Relaxed point defects in AlInCu2O4 (P2/c)

Each is one defect in a periodic cell, named by the atoms that it adds and removes. Nearby atoms may have rearranged, and its site needn't be the most stable one. Unless it was free, the lattice is the bulk crystal's, which may come from another functional.

In in place of one O atom (Al12Cu24In13O47, charge +1), loosely relaxed in r2SCAN:
96
Lattice="7.5457 6.2289 -5.0298 7.5457 -6.2289 -5.0298 -10.3872 0 -5.0289" pbc="T T T"
Al 4.301 0.673 -13.854
O 3.051 -0.647 -13.202
O 4.776 0.581 -11.96
O 4.72 -2.157 -11.735
In 3.602 2.276 -11.363
Cu 0.506 -2.145 -11.307
Al 3.512 -0.717 -11.319
Al 9.481 -0.725 -11.307
Cu 0.551 0.614 -11.348
Cu 6.523 0.599 -11.337
O 2.296 -2.141 -10.893
O 8.259 0.634 -10.679
O 2.298 0.653 -10.713
O -1.993 -0.524 -9.467
O 3.962 -0.63 -9.426
O 9.947 -0.636 -9.426
O -2.02 5.537 -9.437
O -2.01 -4.222 -9.307
O 3.917 -4.038 -9.197
O 3.913 2.14 -9.202
O 9.933 2.148 -9.191
O -2.065 2.175 -9.168
Cu -0.249 -4.178 -8.853
Cu -0.242 -0.547 -8.877
Cu 5.703 -3.985 -8.812
In 2.72 -2.276 -8.785
In 8.737 -2.303 -8.783
Cu 5.711 -0.679 -8.789
Cu 11.689 -0.624 -8.788
Al -3.27 0.718 -8.814
Al 2.711 0.728 -8.823
Al 8.713 0.698 -8.785
Cu -0.282 2.171 -8.773
In -3.301 3.92 -8.824
In 2.704 3.941 -8.809
Cu -0.279 5.558 -8.8
In -3.011 -2.318 -8.642
Cu 5.675 1.885 -8.561
O -4.421 -4.106 -8.423
O 1.51 -4.037 -8.357
O -4.471 2.142 -8.362
O 1.506 2.18 -8.405
O 7.533 2.125 -8.349
O 7.46 -0.658 -8.159
O 1.48 -0.612 -8.187
O 1.469 5.611 -8.175
O -4.476 -0.638 -8.146
Cu -0.799 -2.342 -7.286
O 3.167 -5.602 -6.903
O -2.835 0.595 -6.871
O 3.166 0.638 -6.92
O 9.179 0.599 -6.912
O 9.102 -2.182 -6.678
O 3.162 -2.148 -6.683
O 3.148 4.067 -6.712
O 9.195 4.07 -6.674
In 1.971 -3.926 -6.256
In 7.819 -3.923 -6.291
Cu -6.922 -2.111 -6.345
Al 1.943 -0.714 -6.285
Al 7.902 -0.732 -6.265
Al -4.239 -0.516 -6.29
Cu -1.073 0.569 -6.271
Cu -7.093 0.725 -6.28
Cu 4.922 0.65 -6.297
In 1.929 2.295 -6.29
In 7.995 2.283 -6.26
In -4.013 2.357 -6.273
Cu -1.04 4.103 -6.289
Cu 4.949 4.064 -6.339
Cu 4.892 -5.624 -6.218
Cu 4.937 -2.117 -6.172
O 0.72 -2.177 -5.919
O -5.094 -2.125 -5.937
O 6.737 4.031 -5.915
O 0.743 4.067 -5.867
O 6.655 -5.654 -5.671
O 6.725 -2.149 -5.741
O 0.685 0.612 -5.664
O 6.668 0.653 -5.668
O -5.363 0.757 -5.634
In -1.595 -2.205 -4.952
O 2.401 -0.633 -4.404
O -3.657 -0.547 -4.404
O 2.353 2.144 -4.19
Cu 4.185 -4.108 -3.776
Cu 4.168 -0.665 -3.793
Al 1.148 0.722 -3.766
In 1.245 -2.306 -3.733
Al -4.87 0.767 -3.741
Cu 4.131 2.102 -3.748
Cu -1.943 -0.242 -3.456
O -0.066 2.183 -3.38
O -0.061 -0.621 -3.13
O 1.577 0.652 -1.888
Al 0.393 -0.734 -1.254

In in place of one O atom (Al12Cu24In13O47, charge +3), loosely relaxed in r2SCAN:
96
Lattice="7.5457 6.2289 -5.0298 7.5457 -6.2289 -5.0298 -10.3872 0 -5.0289" pbc="T T T"
Al 4.304 0.689 -13.839
O 3.043 -0.615 -13.197
O 4.743 0.634 -11.937
O 4.713 -2.148 -11.733
Cu 0.498 -2.151 -11.294
Al 3.503 -0.732 -11.314
Al 9.48 -0.725 -11.311
Cu 0.508 0.61 -11.343
Cu 6.499 0.629 -11.317
In 3.409 2.217 -11.344
O 2.293 -2.155 -10.884
O 2.244 0.606 -10.678
O 8.251 0.648 -10.692
O -2.003 -0.567 -9.446
O 3.962 -0.612 -9.423
O 9.939 -0.625 -9.434
O -2.021 5.568 -9.419
O -2.022 -4.14 -9.262
O 3.921 -4.072 -9.2
O -2.059 2.174 -9.178
O 3.929 2.171 -9.232
O 9.939 2.151 -9.181
Cu -0.22 -0.429 -8.966
Cu -0.232 -4.261 -8.929
Cu 5.703 -4.076 -8.809
In -3.091 -2.309 -8.767
In 2.759 -2.285 -8.79
In 8.725 -2.298 -8.795
Cu 5.71 -0.631 -8.808
Cu 11.685 -0.61 -8.804
Al -3.259 0.73 -8.813
Al 2.721 0.722 -8.795
Al 8.703 0.709 -8.802
Cu -0.273 2.201 -8.796
In -3.305 3.926 -8.814
In 2.705 3.937 -8.796
Cu -0.272 5.544 -8.806
Cu 5.703 2.06 -8.733
O -4.402 -4.032 -8.407
O 1.506 -4.046 -8.362
O -4.47 2.125 -8.36
O 1.516 2.173 -8.412
O 7.505 2.184 -8.399
O 1.468 -0.625 -8.176
O 7.449 -0.63 -8.183
O 1.481 5.607 -8.193
O -4.44 -0.699 -8.146
Cu -0.33 -2.314 -7.666
O 3.182 -5.617 -6.923
O -2.829 0.577 -6.875
O 3.17 0.64 -6.923
O 9.143 0.627 -6.92
O 9.096 -2.171 -6.685
O 3.131 -2.149 -6.679
O 3.146 4.065 -6.709
O 9.174 4.071 -6.657
Cu 4.924 -5.641 -6.283
In 7.838 -3.928 -6.321
Cu -6.942 -2.106 -6.335
Al 1.954 -0.701 -6.269
Al 7.89 -0.721 -6.301
Al -4.231 -0.533 -6.286
Cu -1.073 0.593 -6.267
Cu 4.921 0.647 -6.288
Cu -7.088 0.683 -6.285
In -4.018 2.35 -6.275
In 1.924 2.301 -6.286
In 7.95 2.297 -6.269
Cu -1.045 4.113 -6.302
Cu 4.932 4.076 -6.304
In 2.005 -3.948 -6.246
Cu 4.913 -2.113 -6.195
O 0.694 -2.186 -5.867
O -5.107 -2.133 -5.939
O 0.735 4.074 -5.879
O 6.72 4.051 -5.9
O 6.708 -2.148 -5.809
O 6.667 -5.626 -5.663
O 0.683 0.606 -5.669
O 6.668 0.645 -5.662
O -5.351 0.722 -5.627
In -1.544 -2.282 -5.522
O -3.595 -0.609 -4.427
O 2.411 -0.626 -4.4
O 2.352 2.147 -4.19
Cu 4.19 -4.055 -3.767
Cu 4.185 -0.679 -3.791
Al 1.15 0.722 -3.775
Cu 4.132 2.1 -3.757
In 1.274 -2.298 -3.717
Cu -1.871 -0.524 -3.663
Al -4.847 0.748 -3.742
O -0.066 2.161 -3.395
O -0.085 -0.658 -3.161
O 1.57 0.627 -1.895
Al 0.38 -0.731 -1.243

In in place of one O atom (Al12Cu24In13O47, charge -1), loosely relaxed in r2SCAN:
96
Lattice="7.5457 6.2289 -5.0298 7.5457 -6.2289 -5.0298 -10.3872 0 -5.0289" pbc="T T T"
Al 4.284 0.685 -13.836
O 3.029 -0.645 -13.19
O 4.778 0.554 -11.97
O 4.708 -2.163 -11.739
In 3.572 2.361 -11.357
Cu 0.523 -2.136 -11.278
Al 3.526 -0.695 -11.305
Al 9.457 -0.727 -11.308
Cu 0.568 0.628 -11.347
Cu 6.523 0.632 -11.34
O 2.316 -2.141 -10.879
O 2.313 0.675 -10.697
O 8.27 0.653 -10.678
O -1.969 -0.434 -9.494
O 3.982 -0.628 -9.423
O 9.933 -0.63 -9.424
O -2.047 5.506 -9.446
O -1.985 -4.281 -9.299
O 3.933 -4.062 -9.189
O -2.099 2.208 -9.159
O 9.914 2.172 -9.147
Cu -0.172 -0.391 -8.978
O 3.867 2.11 -9.023
Cu -0.21 -4.247 -8.844
Cu 5.713 -4.062 -8.784
In 2.763 -2.282 -8.775
In 8.732 -2.303 -8.768
Cu 5.727 -0.641 -8.776
Cu 11.673 -0.607 -8.784
Al -3.283 0.707 -8.807
Al 2.719 0.723 -8.791
Al 8.712 0.714 -8.779
In -3.351 3.921 -8.822
In 2.703 3.918 -8.815
Cu -0.3 5.538 -8.8
Cu -0.321 2.205 -8.747
Cu 5.662 2.001 -8.594
O -4.417 -4.102 -8.461
In -2.784 -2.32 -8.534
O 1.462 2.17 -8.377
O 1.555 -4.048 -8.331
O -4.491 2.13 -8.347
O 7.501 2.094 -8.33
O -4.469 -0.662 -8.154
O 1.532 -0.61 -8.188
O 1.451 5.604 -8.163
O 7.474 -0.657 -8.14
Cu -0.398 -2.205 -7.503
O 3.178 -5.638 -6.911
O -2.86 0.577 -6.864
O 3.158 0.634 -6.861
O 9.191 0.612 -6.913
O 9.127 -2.175 -6.671
O 3.282 -2.135 -6.696
O 3.105 4.061 -6.694
O 9.078 4.073 -6.744
Cu 4.918 -5.666 -6.285
In 7.821 -3.918 -6.254
Cu -7.082 -2.052 -6.334
Al -4.302 -0.558 -6.299
Cu -1.079 0.455 -6.259
Cu -7.109 0.74 -6.254
Cu 4.921 0.674 -6.285
In -3.99 2.34 -6.262
In 1.892 2.29 -6.28
In 7.982 2.286 -6.254
Cu 4.902 4.049 -6.323
Cu -1.055 4.118 -6.295
In 2.096 -3.934 -6.223
Al 2.015 -0.72 -6.243
Al 7.922 -0.716 -6.243
Cu 5.03 -2.098 -6.143
O 0.905 -2.2 -5.957
O -5.323 -2.039 -5.875
O 6.683 4.027 -5.906
O 0.718 4.074 -5.844
O 6.648 -5.659 -5.668
O 6.799 -2.135 -5.677
O 6.658 0.669 -5.667
O 0.697 0.595 -5.643
O -5.369 0.777 -5.63
In -1.743 -2.329 -5.461
O 2.388 -0.65 -4.353
O -3.687 -0.563 -4.414
O 2.342 2.147 -4.179
Cu 4.182 -4.081 -3.771
In 1.021 -2.301 -3.812
Cu 4.163 -0.715 -3.767
Al -4.868 0.746 -3.743
Al 1.145 0.716 -3.747
Cu 4.118 2.082 -3.743
Cu -1.926 -0.45 -3.647
O -0.056 2.19 -3.35
O -0.111 -0.578 -3.114
O 1.566 0.651 -1.873
Al 0.351 -0.731 -1.259

In in place of one O atom (Al12Cu24In13O47, charge +2, atomic moments summing to 0.9 μB), loosely relaxed in r2SCAN:
96
Lattice="7.5457 6.2289 -5.0298 7.5457 -6.2289 -5.0298 -10.3872 0 -5.0289" pbc="T T T"
Al 4.301 0.682 -13.853
O 3.042 -0.625 -13.202
O 4.751 0.617 -11.947
O 4.711 -2.15 -11.741
Cu 0.52 0.603 -11.354
In 3.448 2.231 -11.362
Cu 0.498 -2.151 -11.303
Al 3.506 -0.727 -11.32
Al 9.475 -0.725 -11.315
Cu 6.504 0.627 -11.324
O 2.292 -2.151 -10.891
O 2.256 0.616 -10.694
O 8.255 0.649 -10.693
O -1.991 -0.519 -9.476
O 3.96 -0.618 -9.429
O 9.939 -0.626 -9.437
O -2.025 5.546 -9.431
O -2.006 -4.202 -9.297
O 3.919 -4.06 -9.203
O -2.067 2.184 -9.177
O 3.912 2.15 -9.227
O 9.942 2.156 -9.187
Cu -0.215 -0.443 -8.962
Cu -0.225 -4.256 -8.919
Cu 5.702 -4.063 -8.811
In 2.749 -2.283 -8.791
In 8.727 -2.298 -8.797
Cu 5.709 -0.641 -8.804
Cu 11.684 -0.613 -8.804
Al -3.269 0.725 -8.821
Al 2.716 0.725 -8.808
Al 8.706 0.708 -8.8
Cu -0.282 2.206 -8.792
In -3.313 3.924 -8.825
In 2.72 3.938 -8.803
Cu -0.277 5.536 -8.809
In -2.979 -2.311 -8.679
Cu 5.694 2.013 -8.683
O -4.397 -4.053 -8.424
O 1.513 -4.044 -8.36
O -4.475 2.131 -8.364
O 1.507 2.18 -8.414
O 7.52 2.16 -8.382
O -4.447 -0.676 -8.152
O 1.476 -0.62 -8.186
O 7.451 -0.642 -8.177
O 1.474 5.603 -8.191
Cu -0.462 -2.31 -7.592
O 3.177 -5.617 -6.923
O -2.832 0.586 -6.877
O 3.165 0.644 -6.924
O 9.157 0.618 -6.927
O 9.095 -2.176 -6.689
O 3.158 -2.145 -6.685
O 3.143 4.064 -6.711
O 9.179 4.072 -6.672
Cu 4.918 -5.647 -6.285
In 2.012 -3.94 -6.251
In 7.815 -3.925 -6.306
Cu -6.939 -2.103 -6.343
Al 1.958 -0.705 -6.277
Al 7.891 -0.723 -6.288
Al -4.241 -0.524 -6.297
Cu -1.075 0.586 -6.264
Cu -7.093 0.703 -6.291
Cu 4.919 0.658 -6.301
In 1.915 2.301 -6.294
In 7.969 2.292 -6.269
In -4.016 2.353 -6.277
Cu -1.048 4.114 -6.305
Cu 4.935 4.067 -6.317
Cu 4.935 -2.113 -6.166
O 0.717 -2.184 -5.904
O -5.106 -2.129 -5.941
O 6.723 4.041 -5.914
O 0.732 4.074 -5.878
O 6.728 -2.145 -5.754
O 6.659 -5.646 -5.674
O 0.685 0.605 -5.669
O 6.663 0.656 -5.673
O -5.361 0.74 -5.638
In -1.556 -2.283 -5.394
O -3.629 -0.576 -4.421
O 2.408 -0.633 -4.405
O 2.348 2.146 -4.197
Cu 4.198 -4.06 -3.78
Cu 4.184 -0.686 -3.798
Al 1.15 0.721 -3.771
Cu 4.128 2.099 -3.763
In 1.245 -2.301 -3.732
Al -4.855 0.752 -3.749
Cu -1.887 -0.47 -3.632
O -0.066 2.168 -3.39
O -0.074 -0.644 -3.152
O 1.57 0.639 -1.896
Al 0.384 -0.731 -1.254

In in place of one Cu atom (Al12Cu23In13O48, charge +2), loosely relaxed in r2SCAN:
96
Lattice="7.5457 6.2289 -5.0298 7.5457 -6.2289 -5.0298 -10.3872 0 -5.0289" pbc="T T T"
Al 4.304 0.709 -13.828
O 3.067 -0.644 -13.197
O 4.77 0.629 -11.95
O 4.72 -2.168 -11.71
Cu 0.563 -2.128 -11.296
Al 3.529 -0.714 -11.32
Al 9.507 -0.721 -11.319
Cu 0.546 0.648 -11.341
Cu 6.515 0.606 -11.314
In 3.54 2.289 -11.309
Cu 0.547 4.092 -11.33
O 2.329 -2.16 -10.846
O 2.283 0.621 -10.69
O 8.265 0.627 -10.697
O -2.054 -0.666 -9.434
O 4.012 -0.596 -9.438
O 9.959 -0.63 -9.426
O -1.992 5.616 -9.418
O 3.977 -4.109 -9.218
O -2.039 -4.026 -9.198
O -2.025 2.146 -9.203
O 3.948 2.168 -9.211
O 9.907 2.16 -9.21
Cu -0.245 -4.084 -8.801
Cu 5.76 -4.134 -8.807
In -3.445 -2.307 -8.849
In 2.957 -2.309 -8.753
In 8.726 -2.301 -8.812
In -0.245 -1.361 -8.805
Cu 5.758 -0.601 -8.813
Cu 11.711 -0.632 -8.813
Al -3.245 0.731 -8.795
Al 2.756 0.732 -8.808
Al 8.72 0.719 -8.801
Cu 5.729 2.14 -8.787
Cu -0.245 2.159 -8.803
In -3.223 3.929 -8.796
In 2.732 3.93 -8.808
Cu -0.246 5.622 -8.801
O -4.466 -4.106 -8.384
O 1.55 -4.023 -8.404
O 1.534 2.147 -8.399
O -4.439 2.169 -8.391
O 7.514 2.16 -8.389
O 1.565 -0.664 -8.168
O -4.502 -0.594 -8.164
O 7.499 -0.632 -8.177
O 1.501 5.617 -8.185
O 3.195 -5.597 -6.921
O -2.772 0.62 -6.913
O 3.198 0.627 -6.915
O 9.175 0.625 -6.9
O -2.818 -2.16 -6.756
O 9.171 -2.158 -6.677
O 3.16 4.071 -6.705
O 9.144 4.068 -6.687
O 3.163 -2.174 -6.642
Cu 4.95 -5.602 -6.291
In 1.955 -3.943 -6.281
In 7.945 -3.943 -6.293
Cu -1.051 -2.122 -6.307
Cu 4.949 -2.141 -6.285
Al -4.019 -0.715 -6.283
Al 1.984 -0.712 -6.261
Al 7.914 -0.712 -6.312
Cu -7.004 0.606 -6.287
Cu -1.035 0.649 -6.263
Cu 4.946 0.644 -6.282
In -4.029 2.288 -6.294
In 1.957 2.302 -6.292
In 7.937 2.301 -6.281
Cu -1.037 4.094 -6.275
Cu 4.948 4.096 -6.284
O -5.21 -2.166 -5.893
O 0.728 -2.155 -5.898
O 6.736 -2.173 -5.931
O 0.752 4.072 -5.887
O 6.736 4.073 -5.869
O 6.703 -5.593 -5.654
O -5.258 0.63 -5.652
O 0.722 0.626 -5.673
O 6.698 0.628 -5.657
O -3.556 -0.647 -4.406
O 2.398 -0.634 -4.395
O 2.384 2.158 -4.186
Cu 4.138 -4.128 -3.769
In 1.171 -2.3 -3.762
Cu -1.814 -0.635 -3.763
Cu 4.137 -0.601 -3.756
Al -4.795 0.708 -3.775
Al 1.177 0.719 -3.772
Cu 4.169 2.138 -3.793
O -0.009 2.163 -3.364
O -0.063 -0.628 -3.149
O 1.634 0.623 -1.877
Al 0.39 -0.721 -1.255

In in place of one Cu atom (Al12Cu23In13O48, charge +1, atomic moments summing to 0.9 μB), loosely relaxed in r2SCAN:
96
Lattice="7.5457 6.2289 -5.0298 7.5457 -6.2289 -5.0298 -10.3872 0 -5.0289" pbc="T T T"
Al 4.299 0.709 -13.834
O 3.068 -0.643 -13.202
O 4.765 0.627 -11.951
O 4.728 -2.167 -11.72
Cu 0.549 0.648 -11.352
Cu 0.562 -2.126 -11.327
Al 3.531 -0.718 -11.32
Al 9.508 -0.721 -11.317
Cu 6.514 0.613 -11.322
In 3.533 2.29 -11.313
Cu 0.542 4.092 -11.322
O 2.339 -2.162 -10.868
O 2.287 0.623 -10.692
O 8.264 0.626 -10.697
O -2.081 -0.637 -9.446
O 4.011 -0.602 -9.442
O 9.956 -0.629 -9.428
O -1.994 5.607 -9.422
O -2.061 -4.061 -9.205
O 3.981 -4.1 -9.217
O -2.026 2.154 -9.205
O 3.947 2.166 -9.212
O 9.907 2.158 -9.214
Cu -0.245 -4.13 -8.803
Cu 5.761 -4.129 -8.807
In -3.403 -2.305 -8.839
In 2.913 -2.306 -8.765
In 8.719 -2.295 -8.809
In -0.245 -1.432 -8.799
Cu 5.755 -0.599 -8.822
Cu 11.708 -0.636 -8.809
Al -3.245 0.727 -8.802
Al 2.755 0.727 -8.801
Al 8.719 0.72 -8.803
Cu 5.731 2.145 -8.796
Cu -0.245 2.169 -8.802
In -3.225 3.929 -8.799
In 2.734 3.929 -8.804
Cu -0.245 5.615 -8.801
O -4.47 -4.099 -8.385
O 1.571 -4.059 -8.398
O -4.436 2.168 -8.39
O 1.536 2.155 -8.397
O 7.516 2.166 -8.394
O -4.502 -0.6 -8.161
O 1.592 -0.636 -8.157
O 7.492 -0.623 -8.179
O 1.504 5.608 -8.181
O 3.198 -5.605 -6.912
O -2.776 0.621 -6.911
O 3.207 0.65 -6.902
O 9.174 0.63 -6.907
O -2.829 -2.163 -6.734
O 9.153 -2.154 -6.694
O 3.161 4.07 -6.701
O 9.142 4.069 -6.691
O 3.166 -2.173 -6.648
Cu 4.95 -5.61 -6.288
In 1.953 -3.941 -6.287
In 7.946 -3.941 -6.286
Cu -1.053 -2.125 -6.272
Cu 4.949 -2.141 -6.286
Al -4.021 -0.718 -6.283
Al 1.988 -0.706 -6.27
Al 7.909 -0.706 -6.304
Cu -7.003 0.612 -6.28
Cu -1.039 0.647 -6.251
Cu 4.948 0.668 -6.286
In -4.023 2.29 -6.29
In 1.956 2.303 -6.289
In 7.94 2.303 -6.284
Cu -1.032 4.092 -6.281
Cu 4.948 4.097 -6.286
O -5.219 -2.166 -5.883
O 0.744 -2.153 -5.88
O 6.732 -2.172 -5.926
O 0.754 4.071 -5.883
O 6.737 4.072 -5.873
O 6.7 -5.603 -5.662
O -5.253 0.628 -5.651
O 0.723 0.631 -5.666
O 6.69 0.651 -5.672
O -3.559 -0.645 -4.401
O 2.404 -0.624 -4.395
O 2.382 2.164 -4.18
Cu 4.137 -4.128 -3.768
In 1.179 -2.295 -3.765
Cu -1.811 -0.639 -3.766
Cu 4.141 -0.6 -3.751
Al -4.789 0.709 -3.769
Al 1.179 0.72 -3.771
Cu 4.168 2.146 -3.781
O -0.009 2.16 -3.36
O -0.06 -0.626 -3.146
O 1.635 0.624 -1.877
Al 0.39 -0.721 -1.257
